Relaxed crystal structures

La2NiGe3 (Fmmm), relaxed in r2SCAN:
{"group": "Fmmm", "cell": {"a": 8.383, "b": 14.498, "c": 8.812}, "sites": [["La", "8i", 0, 0, 0.2452], ["La", "8f", 0.25, 0.25, 0.25], ["Ni", "8h", 0, 0.3338, 0], ["Ge", "8h", 0, 0.1737, 0], ["Ge", "16o", 0.2618, 0.0867, 0]]}

Ba2NiGe3 (Fmmm), relaxed in r2SCAN:
{"group": "Fmmm", "cell": {"a": 8.498, "b": 14.756, "c": 10.05}, "sites": [["Ba", "8i", 0, 0, 0.245], ["Ba", "8f", 0.25, 0.25, 0.25], ["Ni", "8h", 0, 0.3324, 0], ["Ge", "8h", 0, 0.1735, 0], ["Ge", "16o", 0.2629, 0.0867, 0]]}

La3NiGe5 (R32), relaxed in r2SCAN:
{"group": "R32", "cell": {"a": 7.3, "c": 13.258}, "sites": [["La", "9e", 0.6706, 0, 0.5], ["Ni", "3a", 0, 0, 0], ["Ge", "9d", 0.3106, 0, 0], ["Ge", "6c", 0, 0, 0.3274]]}

Ba3NiGe5 (R32), relaxed in r2SCAN:
{"group": "R32", "cell": {"a": 7.419, "c": 15.095}, "sites": [["Ba", "9e", 0.6675, 0, 0.5], ["Ni", "3a", 0, 0, 0], ["Ge", "9d", 0.3142, 0, 0], ["Ge", "6c", 0, 0, 0.3365]]}

Ba2NiGe3 (P-62m), relaxed in r2SCAN:
{"group": "P-62m", "cell": {"a": 6.722, "c": 4.005}, "sites": [["Ba", "2c", "1/3", "2/3", 0], ["Ni", "1a", 0, 0, 0], ["Ge", "3g", 0.2173, 0, 0.5]]}

K3NiGe5 (R32), relaxed in r2SCAN:
{"group": "R32", "cell": {"a": 7.158, "c": 16.257}, "sites": [["K", "9e", 0.6637, 0, 0.5], ["Ni", "3a", 0, 0, 0], ["Ge", "9d", 0.3132, 0, 0], ["Ge", "6c", 0, 0, 0.3343]]}

Cs3NiGe5 (R32), relaxed in r2SCAN:
{"group": "R32", "cell": {"a": 7.211, "c": 18.492}, "sites": [["Cs", "9e", 0.6637, 0, 0.5], ["Ni", "3a", 0, 0, 0], ["Ge", "9d", 0.3133, 0, 0], ["Ge", "6c", 0, 0, 0.3337]]}
